Relaxed crystal structures

Zn3Be2Te5 (C2), relaxed in HSE06:
{"group": "I2", "cell": {"a": 9.403, "b": 5.947, "c": 9.34, "beta": 89.55}, "sites": [["Zn", "2a", 0, 0, 0], ["Zn", "4c", 0.4049, -0.0003, 0.8037], ["Be", "4c", 0.1986, 0.0017, 0.396], ["Te", "4c", 0.117, 0.2504, 0.2033], ["Te", "4c", 0.2938, 0.2312, 0.5898], ["Te", "2b", 0, 0.7842, 0.5]]}

ZnBeTe2 (Pmc21), relaxed in HSE06:
{"group": "Pmc2_1", "cell": {"a": 4.139, "b": 7.21, "c": 6.84}, "sites": [["Zn", "2a", 0, 0.3298, 0], ["Be", "2b", 0.5, 0.8391, -0.0034], ["Te", "2a", 0, 0.3181, 0.3872], ["Te", "2b", 0.5, 0.8502, 0.3559]]}

Zn3Be2Te5 (Imm2), relaxed in HSE06:
{"group": "Imm2", "cell": {"a": 4.187, "b": 20.954, "c": 5.976}, "sites": [["Zn", "2a", 0, 0, 0], ["Zn", "4d", 0, 0.1991, 0.0008], ["Be", "4d", 0, 0.4028, 0.0009], ["Te", "2b", 0, 0.5, 0.7714], ["Te", "4d", 0, 0.0998, 0.7264], ["Te", "4d", 0, 0.307, 0.7677]]}

Zn3Be2Te4Se (C2), relaxed in HSE06:
{"group": "I2", "cell": {"a": 9.236, "b": 5.854, "c": 9.205, "beta": 89.06}, "sites": [["Zn", "2a", 0, 0, 0], ["Zn", "4c", 0.4098, 0.0173, 0.811], ["Be", "4c", 0.1874, 0.9875, 0.4017], ["Te", "4c", 0.1179, 0.2495, 0.206], ["Te", "4c", 0.2892, 0.2308, 0.5909], ["Se", "2b", 0, 0.7857, 0.5]]}

ZnBeTe2 (Pmn21), relaxed in HSE06:
{"group": "Pmn2_1", "cell": {"a": 4.148, "b": 8.344, "c": 5.887}, "sites": [["Zn", "2a", 0, 0.1351, 0], ["Be", "2a", 0, 0.6158, -0.0021], ["Te", "2a", 0, 0.3903, 0.7308], ["Te", "2a", 0, 0.861, 0.7735]]}

Zn3Be2Se5 (C2), relaxed in HSE06:
{"group": "I2", "cell": {"a": 8.685, "b": 5.483, "c": 8.608, "beta": 89.35}, "sites": [["Zn", "2a", 0, 0, 0], ["Zn", "4c", 0.4059, -0.0004, 0.8039], ["Be", "4c", 0.1983, 0.0021, 0.3957], ["Se", "4c", 0.1202, 0.25, 0.2037], ["Se", "4c", 0.2927, 0.2284, 0.5882], ["Se", "2b", 0, 0.7891, 0.5]]}

Tl2Zn3S4 (C222), relaxed in HSE06:
{"group": "C222", "cell": {"a": 5.617, "b": 13.372, "c": 5.611}, "sites": [["Zn", "2b", 0, 0.5, 0], ["Zn", "2c", 0.5, 0, 0.5], ["Zn", "2d", 0, 0, 0.5], ["Tl", "4k", 0.25, 0.25, 0.743], ["S", "8l", 0.2568, 0.1006, 0.2574]]}
